Relaxed structures: amorphous SiO2/HfO2 with an oxide layer of 50% Ba and 50% Mo

Each slab has the added oxide between SiO2 below and HfO2 above. Learned potentials melted, quenched and relaxed it. DFT then relaxed only its middle, for up to 12 steps.

A slab (Ba4Hf24Mo4O112Si24), relaxed in r2SCAN:
168
Lattice="10.5 0 0 0 10.5 0 0 0 30" pbc="T T F"
O 3.78 10.468 5.031
O 1.109 0.936 5.11
O 9.047 0.356 5.32
O 6.567 9.819 5.29
O 8.426 7.992 5.448
Si 2.573 0.771 5.79
Si 8.095 9.594 5.822
Si 10.237 1.318 5.944
O 6.473 6.124 5.947
O 10.096 2.97 5.955
Si 5.128 10.182 5.955
O 3.135 2.263 6.129
O 8.878 5.301 6.194
Si 7.968 6.648 6.304
O 5.051 3.951 6.474
O 5.435 1.147 6.637
O 4.681 8.892 6.84
Si 4.541 2.48 6.925
Si 9.962 4.317 6.917
Si 5.628 5.337 7.097
O 0.673 5.413 7.196
O 2.347 10.496 7.226
O 8.275 9.634 7.435
O 10.433 0.871 7.499
O 2.32 7.533 7.615
O 4.578 6.407 7.705
O 7.896 7.128 7.873
Si 3.906 7.888 7.854
Si 0.96 6.769 8.09
O 10.276 7.886 8.078
Si 1.273 0.52 8.33
O 6.603 4.826 8.296
O 9.624 3.639 8.364
Si 8.754 8.41 8.386
O 4.354 2.448 8.531
O 1.87 1.789 9.122
O 4.075 8.399 9.39
O 1.039 9.907 9.49
Si 3.151 2.653 9.573
O 2.645 4.181 9.659
O 1.109 6.271 9.656
O 8.527 8.989 9.847
Si 9.304 3.714 9.943
Si 6.785 5.193 9.865
O 8.342 4.973 10.247
O 6.493 6.699 10.383
O 8.556 2.397 10.513
Si 1.477 4.927 10.513
O 5.837 4.094 10.552
O 0.2 3.953 10.688
O 3.861 2.238 10.969
Si 3.898 8.012 10.959
Si 1.206 9.692 11.085
O 3.853 6.425 11.223
Si 8.729 9.304 11.413
O 2.516 8.782 11.458
Si 5.09 3.128 11.587
O 10.327 9.058 11.702
O 1.339 0.645 11.815
O 5.235 8.452 11.829
O 8.192 0.265 11.897
Si 7.943 1.912 11.95
Si 6.494 7.292 11.921
O 6.247 2.035 12.009
O 1.931 5.133 12.05
O 7.802 8.256 12.193
O 4.377 4.124 12.643
Si 3.471 5.501 12.563
O 6.472 6.204 13.046
O 8.443 2.61 13.264
Mo 1.797 1.013 13.607
O 3.519 1.047 13.727
Ba 5.847 10.417 13.757
O 3.406 6.291 13.904
O 1.163 2.438 14.34
Ba 7.499 4.55 14.635
O 1.156 10.226 14.618
Ba 1.45 7.338 14.758
O 5.54 2.694 14.947
O 7.925 9.049 14.994
O 3.758 9.103 14.995
O 0.291 5.716 16.208
O 5.343 0.525 16.56
Mo 5.264 2.341 16.624
O 5.823 8.453 16.61
Mo 7.627 8.834 16.677
Mo 4.016 9.064 16.69
Ba 0.319 1.395 16.753
O 3.729 3.121 17.108
O 8.386 7.317 17.135
O 3.165 7.534 17.109
O 6.663 3.24 17.307
O 2.893 10.342 17.276
O 8.463 10.316 17.288
O 9.582 3.713 17.518
Si 0.107 4.998 17.587
O 1.493 4.679 18.484
O 9.924 5.84 18.853
O 1.813 1.746 18.967
O 7.107 8.766 18.963
O 4.409 8.864 18.964
O 7.112 1.576 19.111
O 9.607 1.585 19.076
O 4.372 1.712 19.116
Hf 8.141 3.317 19.055
O 4.187 5.292 19.122
O 7.296 5.267 19.073
Hf 3.103 3.436 19.241
O 1.91 8.796 19.175
O 9.625 8.768 19.21
Hf 3.157 7.136 19.272
Hf 2.997 0.056 19.43
Hf 8.309 7.059 19.38
Hf 8.33 10.453 19.481
Hf 5.735 5.222 20.531
Hf 5.718 1.715 20.619
Hf 0.447 1.789 20.572
Hf 0.431 5.183 20.572
O 1.637 6.797 20.576
Hf 0.492 8.716 20.612
Hf 5.713 8.768 20.583
O 6.794 3.473 20.702
O 1.639 3.536 20.78
O 9.518 3.577 20.791
O 6.803 7.02 20.807
O 1.558 0.066 20.868
O 6.846 10.431 20.931
O 4.302 3.493 20.992
O 4.285 7.14 20.975
O 4.294 10.467 21.044
O 9.581 0.013 21.094
O 9.563 6.947 21.063
O 0.186 1.755 22.692
O 5.439 1.756 22.698
O 0.189 5.251 22.691
O 5.438 5.257 22.699
O 0.188 8.752 22.692
O 5.442 8.752 22.697
O 2.913 1.758 22.894
O 8.159 1.756 22.886
O 2.912 5.259 22.893
O 8.161 5.259 22.885
O 2.911 8.76 22.894
O 8.163 8.756 22.886
Hf 4.027 0.008 23.186
Hf 9.276 0.008 23.174
Hf 4.028 3.51 23.183
Hf 9.276 3.507 23.172
Hf 4.025 7.01 23.185
Hf 9.277 7.007 23.173
Hf 1.44 1.757 24.279
Hf 6.693 1.755 24.28
Hf 1.439 5.255 24.279
Hf 6.695 5.257 24.28
Hf 1.438 8.756 24.28
Hf 6.695 8.754 24.28
O 0.147 0.007 24.647
O 0.146 3.507 24.647
O 0.146 7.007 24.647
O 2.587 0.008 24.709
O 5.401 0.006 24.655
O 7.842 0.006 24.702
O 2.588 3.507 24.707
O 5.4 3.51 24.655
O 7.84 3.507 24.699
O 2.585 7.007 24.708
O 5.399 7.012 24.654
O 7.843 7.005 24.703

A slab (Ba4Hf24Mo4O112Si24), relaxed in r2SCAN:
168
Lattice="10.5 0 0 0 10.5 0 0 0 30" pbc="T T F"
O 0.8 4.905 5.127
O 2.121 7.28 5.111
O 3.674 9.359 5.416
O 4.831 1.484 5.521
O 0.813 2.128 5.473
O 10.127 7.461 5.482
O 3.021 3.514 5.588
Si 0.868 6.426 5.695
O 6.137 9.443 5.752
Si 1.425 3.586 5.876
O 0.05 10.174 5.885
Si 4.831 10.38 5.995
Si 3.241 7.932 6.083
Si 4.372 2.923 6.277
O 5.405 4.219 6.261
O 4.287 6.705 6.268
Si 9.913 8.779 6.436
O 6.742 6.724 6.504
Si 0.687 0.964 6.622
Si 6.857 8.357 6.748
O 8.355 8.876 6.666
Si 5.452 5.758 6.874
O 1.055 6.288 7.314
O 2.126 0.716 7.365
O 1.073 3.748 7.451
O 2.691 8.242 7.601
O 4.603 10.493 7.587
O 10.264 1.556 7.846
O 4.023 2.496 7.82
O 0.096 8.623 7.898
Si 3.498 0.993 8.217
Si 1.317 7.613 8.204
O 6.269 8.581 8.234
O 5.309 5.519 8.481
Si 0.381 2.865 8.605
O 9.903 4.015 9.257
O 1.124 7.246 9.736
Si 6.395 9.189 9.707
O 3.582 0.76 9.822
O 6.926 0.229 9.888
O 1.1 2.276 9.948
Si 5.101 5.323 10.059
O 7.71 8.367 10.298
O 3.585 5.804 10.36
O 4.925 9.069 10.422
O 5.459 3.822 10.604
O 2.045 9.478 10.607
O 9.399 1.036 10.652
Si 10.117 4.575 10.763
O 6.188 6.274 10.853
Si 3.604 10.013 10.915
O 8.923 5.643 10.993
Si 1.164 8.208 11.032
Si 7.878 0.754 11.104
O 1.103 5.104 11.205
Si 0.155 1.881 11.263
Si 2.545 5.798 11.626
O 10.146 8.47 11.613
O 7.226 2.098 11.673
Si 7.516 5.918 11.746
Si 8.504 8.547 11.7
O 9.967 3.312 11.769
Si 6.204 3.301 11.961
O 2.099 7.349 12.053
O 8.023 10.021 12.221
O 0.926 1.338 12.511
O 3.741 10.041 12.502
O 7.049 4.586 12.556
O 7.846 7.304 12.6
O 3.264 5.193 12.887
O 5.162 2.676 13.01
Ba 4.778 7.639 13.623
Ba 1.272 3.88 13.935
Ba 1.732 10.359 14.298
O 1.446 6.483 14.627
O 3.135 1.967 14.824
Mo 4.918 2.299 14.882
O 8.908 3.497 14.948
O 6.058 0.978 15.189
O 5.626 3.903 15.255
O 8.635 0.666 15.614
O 3.108 8.363 15.748
O 5.607 9.037 15.832
O 0.646 2.245 15.864
Mo 9.335 2.279 16.087
Mo 1.653 7.264 16.128
O 0.417 8.662 16.117
O 5.179 6.349 16.201
O 8.279 8.24 16.204
O 2.589 4.356 16.452
Hf 7.082 10.121 16.565
O 4.436 2.444 16.844
Hf 4.667 4.561 16.966
Hf 2.381 2.385 17.161
Hf 4.713 7.921 17.222
O 1.766 0.451 17.276
O 0.481 6.348 17.253
O 2.928 6.723 17.539
Mo 9.496 8.413 17.461
O 8.841 2.694 17.692
O 6.335 0.81 17.962
O 8.903 9.98 17.985
O 6.177 4.611 18.311
O 1.089 3.354 18.419
O 6.369 8.783 18.369
Hf 1.783 5.283 18.552
O 3.59 4.148 18.781
O 8.927 7.378 18.834
O 0.604 8.654 18.814
O 3.628 9.142 18.754
Hf 5.023 0.115 19.222
O 3.21 1.342 19.206
Hf 1.553 10.445 19.163
O 4.924 6.674 19.441
Si 5.958 5.375 19.692
O 0.129 5.474 19.782
O 0.26 1.234 19.907
Ba 7.893 1.676 20.085
O 2.152 6.702 20.163
Hf 7.281 8.075 20.203
Hf 0.282 3.221 20.327
O 7.23 6.158 20.293
Hf 3.913 2.925 20.382
Hf 0.156 7.401 20.361
Hf 3.624 7.939 20.447
O 5.376 1.508 20.525
O 5.416 4.299 20.812
O 5.522 9.174 20.799
O 9.031 3.72 20.93
O 2.122 3.801 20.926
O 9.02 8.838 20.869
O 2.107 9.29 20.893
O 0.294 2.681 22.518
O 3.795 2.685 22.514
O 7.292 2.686 22.516
O 0.293 7.93 22.528
O 3.794 7.933 22.53
O 7.292 7.934 22.53
O 0.296 5.209 22.715
O 3.794 5.211 22.715
O 7.299 5.211 22.72
O 0.295 10.454 22.722
O 3.794 10.459 22.717
O 7.297 10.459 22.719
Hf 2.045 4.096 23
Hf 5.545 4.099 23
Hf 9.047 4.097 23.003
Hf 2.046 9.345 23.013
Hf 5.545 9.346 23.013
Hf 9.043 9.344 23.015
Hf 0.296 1.43 24.102
Hf 3.796 1.435 24.099
Hf 7.295 1.435 24.1
Hf 0.296 6.677 24.109
Hf 3.795 6.678 24.109
Hf 7.297 6.68 24.111
O 2.046 0.287 24.532
O 5.545 0.288 24.53
O 9.045 0.285 24.535
O 2.048 2.725 24.471
O 5.541 2.727 24.471
O 9.041 2.724 24.473
O 2.044 5.531 24.531
O 5.545 5.532 24.529
O 9.05 5.53 24.533
O 2.045 7.972 24.485
O 5.544 7.972 24.485
O 9.04 7.971 24.486

A slab (Ba4Hf24Mo4O112Si24), relaxed in r2SCAN:
168
Lattice="10.5 0 0 0 10.5 0 0 0 30" pbc="T T F"
O 8.537 1.519 5.214
O 7.318 6.586 5.316
O 7.627 9.33 5.251
O 9.685 7.836 5.447
O 8.149 4.062 5.489
O 0.241 3.421 5.557
O 1.026 5.926 5.721
Si 7.677 0.293 5.945
Si 9.214 2.897 5.873
O 5.529 4.662 5.861
Si 8.112 7.9 5.881
O 2.837 4.144 6.109
Si 7.079 5.138 6.051
Si 0.442 7.311 6.299
O 6.146 0.677 6.379
Si 1.261 4.443 6.358
O 1.574 8.473 6.565
Si 4.309 4.074 6.787
O 4.557 2.524 7.099
O 8.451 0.153 7.363
O 9.367 2.627 7.471
O 7.882 7.853 7.502
O 7.405 5.312 7.643
Si 5.653 1.527 7.698
O 10.353 6.924 7.75
O 3.285 7.091 7.863
Si 2.449 8.462 7.949
O 0.984 4.418 7.978
Si 8.473 1.536 8.231
O 4.376 4.827 8.222
O 7.002 2.208 8.301
O 3.362 9.729 8.296
Si 7.291 6.694 8.491
O 5.745 7.101 8.639
Si 4.351 6.326 8.797
O 5.15 0.752 9.057
O 1.476 8.4 9.22
Si 0.073 7.591 9.251
Si 0.423 4.662 9.539
O 9.078 1.003 9.627
Si 4.061 10.205 9.669
O 8.152 6.444 9.804
O 9.406 4.17 9.908
O 9.625 8.78 9.868
O 0.393 6.233 10.088
O 6.698 4.189 10.234
O 4.047 6.38 10.357
O 1.438 3.904 10.546
Si 8.059 4.917 10.487
O 4.594 8.934 10.488
Si 9.66 10.293 10.541
O 3.216 0.592 10.729
O 0.673 0.218 10.945
Si 4.709 7.555 11.33
Ba 5.033 2.884 11.384
O 6.25 7.226 11.69
Si 1.962 0.651 11.801
O 8.774 10.255 11.881
O 8.058 5.323 12.102
Si 1.605 3.757 12.189
O 2.021 2.17 12.339
O 3.068 4.51 12.478
O 3.787 7.191 12.614
Si 6.789 6.139 12.803
O 5.457 5.163 13.014
O 5.236 9.392 13.046
O 2.195 10.14 13.046
O 0.505 4.33 13.144
Si 3.903 5.686 13.219
Si 9.192 0.069 13.449
O 5.679 1.553 13.575
Ba 9.972 6.618 13.555
O 9.663 1.51 13.81
O 10.296 9.368 13.781
Mo 5.995 10.438 14.145
O 7.348 6.701 14.168
Si 1.387 9.315 14.207
O 7.796 10.083 14.199
O 1.748 7.773 14.364
O 3.569 5.84 14.774
O 1.564 10.03 15.665
Ba 9.762 3.05 15.843
O 5.393 10.043 15.795
O 5.439 3.899 15.97
O 0.554 6.027 15.954
Mo 2.259 6.437 16.024
O 9.582 0.334 16.362
Ba 6.074 6.766 16.511
O 7.211 1.787 16.657
O 2.824 7.855 16.906
O 2.848 5.17 17.109
Mo 0.567 0.068 17.155
O 7.703 4.488 17.221
Mo 6.28 3.277 17.313
O 1.077 1.698 17.377
O 7.455 8.86 17.415
Hf 6.437 0.101 17.572
O 5.045 1.745 17.928
O 2.237 10.153 18.48
O 10.171 9.713 18.631
O 5.133 4.164 18.653
O 10.084 3.62 18.824
O 4.798 9.842 18.785
O 7.227 6.58 18.894
O 4.499 6.792 18.918
O 1.955 6.724 19.02
O 9.678 6.703 19.012
Hf 3.332 1.31 19.064
O 2.563 3.133 19.072
Hf 8.397 8.331 19.15
Hf 3.165 5.067 19.206
Hf 3.138 8.382 19.175
O 7.32 3.008 19.267
Hf 8.506 4.835 19.306
O 7.315 0.067 19.389
Hf 0.672 3.127 20.401
Hf 5.855 6.649 20.442
O 1.865 1.264 20.533
Hf 5.834 3.398 20.471
Hf 0.552 6.707 20.49
Hf 0.473 10.252 20.533
O 1.723 8.575 20.628
Hf 5.825 10.004 20.552
O 4.717 1.452 20.713
O 1.701 4.927 20.667
O 6.986 8.346 20.661
O 7.018 4.983 20.834
O 4.429 4.974 20.921
O 4.415 8.448 20.922
O 9.663 8.53 20.933
O 9.859 1.448 20.958
O 9.702 4.954 20.991
O 0.372 3.201 22.611
O 5.619 3.206 22.591
O 0.37 6.706 22.614
O 5.617 6.71 22.593
O 0.371 10.208 22.613
O 5.617 10.217 22.589
O 3.09 3.208 22.795
O 8.344 3.203 22.799
O 3.088 6.71 22.791
O 8.345 6.707 22.801
O 3.088 10.209 22.793
O 8.344 10.206 22.797
Hf 4.207 1.459 23.073
Hf 9.462 1.455 23.093
Hf 4.206 4.96 23.074
Hf 9.459 4.955 23.096
Hf 4.205 8.461 23.072
Hf 9.46 8.457 23.096
Hf 1.626 3.206 24.193
Hf 6.867 3.204 24.18
Hf 1.627 6.707 24.194
Hf 6.867 6.708 24.18
Hf 1.626 10.207 24.194
Hf 6.868 10.208 24.178
O 5.575 1.464 24.55
O 5.574 4.961 24.547
O 5.575 8.466 24.543
O 0.331 1.459 24.57
O 2.775 1.456 24.611
O 8.017 1.454 24.612
O 0.329 4.957 24.57
O 2.774 4.959 24.608
O 8.014 4.954 24.611
O 0.331 8.459 24.571
O 2.775 8.457 24.61
O 8.015 8.458 24.613

A slab (Ba4Hf24Mo4O112Si24), relaxed in r2SCAN:
168
Lattice="10.5 0 0 0 10.5 0 0 0 30" pbc="T T F"
O 0.289 7.352 5.192
O 8.168 8.371 5.191
O 5.524 9.154 5.322
O 7.539 0.433 5.351
O 8.546 5.795 5.4
O 2.95 8.216 5.397
O 7.878 3.098 5.726
Si 9.219 7.242 5.725
Si 7.068 9.426 5.792
O 3.415 0.221 6.053
O 9.895 1.526 6.119
O 10.325 4.081 6.097
Si 1.636 7.568 6.119
Si 4.06 9.236 6.052
Si 8.265 1.59 6.228
O 1.94 2.366 6.246
Si 8.732 4.411 6.219
Si 0.412 2.685 6.662
O 2.099 6.208 6.891
Si 2.875 1.327 7.096
O 9.375 7.399 7.343
O 1.203 8.597 7.308
O 7.112 9.356 7.424
O 4.313 8.902 7.603
O 4.19 2.051 7.742
O 7.849 1.303 7.806
O 8.316 4.594 7.763
Si 10.303 8.498 8.106
O 9.588 9.929 8.056
O 1.874 0.763 8.287
O 0.317 2.795 8.291
O 5.764 4.244 8.292
O 3.12 4.274 8.316
Si 2.657 5.803 8.366
Si 8.041 10.284 8.392
Si 4.426 3.384 8.645
O 3.954 6.67 8.822
Si 7.242 4.567 8.954
Si 3.966 8.291 9.067
Si 1.015 1.677 9.353
O 1.538 5.996 9.513
O 7.244 6.123 9.551
O 0 8.025 9.615
O 2.548 8.478 9.867
O 7.532 9.986 9.871
O 5.036 9.041 9.997
O 7.827 3.7 10.117
O 4.301 3.24 10.248
Si 1.344 7.454 10.331
O 10.427 0.992 10.36
O 1.996 2.383 10.485
Si 6.405 9.273 10.813
Ba 10.02 4.459 10.903
Si 6.931 6.259 11.127
Si 3.112 3.241 11.36
O 5.676 5.234 11.449
O 6.693 7.815 11.423
O 6.395 2.396 11.687
Si 9.821 0.324 11.773
O 1.135 7.079 11.836
O 9.456 9.313 11.768
O 6.238 10.301 12.034
Si 5.785 3.783 12.2
O 2.073 4.212 12.182
O 8.064 5.839 12.242
O 8.587 1.245 12.322
Si 6.954 1.157 12.564
O 4.239 3.261 12.597
O 0.45 0.461 13.019
O 10.412 3.455 13.369
Si 1.442 3.711 13.649
O 6.489 4.197 13.629
Ba 10.255 7.987 13.612
O 2.205 2.202 13.915
O 6.649 1.387 14.107
Mo 7.489 5.868 14.212
O 7.52 7.597 14.168
Si 1.353 0.866 14.26
O 2.356 10.067 14.574
O 9.012 5.363 14.82
O 1.834 4.569 14.957
Ba 8.729 2.504 15.054
Ba 4.679 2.654 15.115
O 0.601 1.059 15.69
O 6.399 5.728 15.688
O 3.692 7.997 16.125
O 8.117 10.393 16.084
O 9.254 7.727 16.277
Mo 2.755 9.47 16.302
O 3.984 0.288 16.59
O 3.996 4.937 16.606
O 1.131 8.829 16.7
Hf 5.029 6.549 16.921
Mo 8.001 8.888 16.882
Hf 2.066 4.561 16.997
O 6.353 8.211 17
O 6.697 2.978 17.051
O 2.807 2.539 17.195
O 0.309 3.506 17.25
Hf 0.834 1.723 17.611
O 1.553 6.384 17.813
Hf 10.41 7.548 18.028
O 2.378 10.239 18.255
O 9.67 1.125 18.468
Hf 3.807 1.307 18.494
O 6.285 5.406 18.505
O 8.808 8.963 18.475
Mo 6.463 3.62 18.621
O 5.598 0.431 18.655
O 9.379 6.001 18.746
O 4.233 6.785 18.745
O 2.39 4.48 19.198
O 4.951 2.987 19.268
O 1.998 1.818 19.548
O 7.921 3.23 19.641
O 0.949 8.175 19.663
Hf 2.436 6.623 19.816
O 6.337 8.3 20.02
Hf 9.226 1.352 20.326
Hf 9.2 4.946 20.316
Hf 5.603 6.57 20.347
Hf 2.052 9.802 20.28
Hf 5.745 10.087 20.367
O 10.302 3.136 20.452
O 3.376 8.351 20.491
O 3.856 0.394 20.74
Hf 1.747 3.479 20.7
O 0.293 0.25 20.946
O 7.461 0.478 20.883
O 0.629 5.472 20.905
O 7.357 5.612 20.914
O 3.868 5.645 20.995
O 2.119 7.069 22.549
O 2.126 1.82 22.555
O 5.623 1.817 22.553
O 9.126 1.815 22.553
O 5.625 7.066 22.551
O 9.128 7.066 22.551
O 2.124 4.542 22.744
O 5.626 4.54 22.744
O 9.125 4.537 22.74
O 2.126 9.794 22.745
O 5.625 9.79 22.743
O 9.125 9.79 22.742
Hf 0.376 0.41 23.036
Hf 3.876 0.411 23.037
Hf 7.376 0.408 23.035
Hf 0.374 5.66 23.033
Hf 3.875 5.658 23.032
Hf 7.377 5.657 23.033
Hf 2.124 3.075 24.137
Hf 5.625 3.073 24.136
Hf 9.125 3.073 24.135
Hf 2.123 8.323 24.133
Hf 5.624 8.323 24.133
Hf 9.125 8.322 24.134
O 0.375 1.782 24.508
O 3.876 1.783 24.509
O 7.375 1.781 24.505
O 0.374 7.031 24.507
O 3.871 7.033 24.5
O 7.377 7.031 24.503
O 0.373 4.224 24.562
O 3.874 4.225 24.562
O 7.376 4.224 24.563
O 0.374 9.473 24.563
O 3.875 9.473 24.562
O 7.374 9.472 24.562

A slab (Ba4Hf24Mo4O112Si24), relaxed in r2SCAN:
168
Lattice="10.5 0 0 0 10.5 0 0 0 30" pbc="T T F"
O 8.62 4.161 5.105
O 5.714 4.137 5.297
O 0.747 5.16 5.263
O 2.702 7.331 5.39
O 5.277 7.773 5.576
O 3.892 2.138 5.725
O 7.341 6.293 5.714
Si 7.195 4.681 5.775
Si 10.064 4.243 5.924
O 3.81 9.864 5.902
O 3.202 4.806 6.013
Si 2.022 5.938 5.979
Si 4.367 3.67 6.147
Si 3.845 8.242 6.144
O 0.061 2.708 6.273
Si 6.628 7.547 6.43
O 7.486 8.92 6.363
O 9.301 0.423 6.543
Si 3.911 0.792 6.683
Si 8.727 9.537 7.194
O 7.202 4.192 7.313
O 9.757 8.275 7.276
Si 9.943 1.676 7.398
O 9.688 4.899 7.376
O 1.394 6.51 7.362
O 2.667 0.768 7.693
O 5.21 1.019 7.679
O 4.679 3.568 7.737
O 3.847 7.892 7.748
O 6.277 7.185 7.997
Si 0.535 7.675 8.083
Si 8.517 4.153 8.233
O 8.979 2.593 8.349
O 1.433 8.998 8.326
O 0.371 0.977 8.529
O 8.257 10.079 8.644
Si 1.675 0.043 8.73
Si 5.148 2.332 8.665
Si 4.896 7.31 8.855
O 6.459 2.771 9.516
O 8.274 5.034 9.527
O 0.031 7.068 9.493
O 4.3 6.001 9.58
O 4.189 1.74 9.854
O 5.045 8.447 9.984
O 2.166 0.166 10.259
Si 8.307 10.051 10.276
O 7.604 8.602 10.538
O 1.905 5.757 10.805
O 7.526 0.851 10.899
Si 3.445 0.837 10.989
Si 6.934 2.361 11.031
Si 3.497 5.851 10.998
Si 0.504 6.545 10.951
Si 8.43 5.004 11.115
O 9.693 9.922 11.143
O 9.921 5.456 11.511
O 8 3.504 11.561
O 4.073 4.499 11.644
Si 4.688 8.537 11.559
O 7.401 6.148 11.725
O 4.179 10.062 11.738
O 3.751 7.226 11.87
O 0.6 7.826 11.925
Si 7.439 7.793 11.911
O 3.133 1.948 12.13
O 5.712 2.482 12.083
Si 4.233 3.094 12.518
O 5.99 8.215 12.509
Si 10.056 8.967 12.461
O 8.664 8.17 12.866
O 0.079 9.69 13.77
O 4.215 3.557 14.02
Ba 6.112 5.295 14.091
O 8.755 4.29 14.615
O 0.484 6.226 14.554
O 8.968 1.14 14.874
O 5.098 0.977 15.315
Mo 9.585 5.636 15.39
Mo 10.187 0.109 15.528
O 1.261 0.831 15.543
O 8.254 6.844 15.525
O 4.756 6.7 15.702
Ba 3.1 2.927 16.228
O 9.812 8.905 16.342
O 3.905 9.211 16.364
O 5.733 4.358 16.521
Ba 1.915 7.677 16.555
O 6.616 9.35 16.632
Mo 5.075 10.46 16.692
Ba 7.955 2.691 16.843
O 10.125 5.185 17.025
Mo 5.058 5.883 17.223
Hf 8.05 8.107 17.224
O 9.819 0.769 17.335
O 3.126 5.441 17.276
O 6.59 6.725 17.648
O 3.64 0.909 17.711
O 6.259 1.087 17.856
O 4.348 7.041 18.786
O 8.929 7.04 18.756
O 8.551 4.116 19.037
O 4.663 4.381 19.04
O 1.275 6.745 19.042
O 1.386 9.388 18.985
O 8.227 9.382 18.974
O 1.355 4.18 19.148
Hf 10.092 0.045 19.179
Hf 10.092 5.441 19.322
O 4.882 9.743 19.349
Hf 2.977 5.592 19.391
Hf 2.961 0.225 19.47
Hf 6.744 0.258 19.593
O 1.037 1.313 19.756
O 8.661 1.307 19.887
O 3.361 1.913 20.485
O 6.343 1.937 20.548
O 6.579 7.073 20.608
Hf 8.334 7.945 20.648
Hf 4.873 8.07 20.596
Hf 1.499 2.983 20.713
Hf 8.171 3.119 20.685
Hf 4.9 3.316 20.671
Hf 1.298 8.058 20.67
O 3.072 6.991 20.929
O 10.059 6.757 20.969
O 10.082 9.413 21.016
O 10.112 3.982 21.103
O 2.968 9.516 21.142
O 3.056 4.338 21.164
O 6.612 4.319 21.223
O 6.69 9.507 21.204
O 1.335 3.067 22.808
O 4.833 3.073 22.806
O 8.342 3.067 22.808
O 1.338 8.317 22.816
O 4.837 8.321 22.814
O 8.346 8.316 22.817
O 1.334 0.345 23.011
O 4.835 0.347 23.006
O 8.338 0.343 23.01
O 1.336 5.595 23.009
O 4.838 5.599 23.001
O 8.338 5.596 23.006
Hf 3.087 4.485 23.29
Hf 6.587 4.486 23.289
Hf 10.088 4.482 23.294
Hf 3.084 9.733 23.298
Hf 6.585 9.734 23.298
Hf 10.087 9.731 23.302
Hf 1.335 1.822 24.396
Hf 4.834 1.823 24.39
Hf 8.336 1.82 24.394
Hf 1.338 7.068 24.4
Hf 4.839 7.069 24.396
Hf 8.34 7.067 24.399
O 3.086 0.677 24.82
O 6.583 0.676 24.818
O 10.084 0.674 24.824
O 3.084 3.117 24.765
O 6.584 3.116 24.76
O 10.085 3.116 24.77
O 3.091 5.922 24.818
O 6.588 5.923 24.817
O 10.087 5.921 24.822
O 3.086 8.365 24.772
O 6.589 8.365 24.77
O 10.091 8.363 24.779
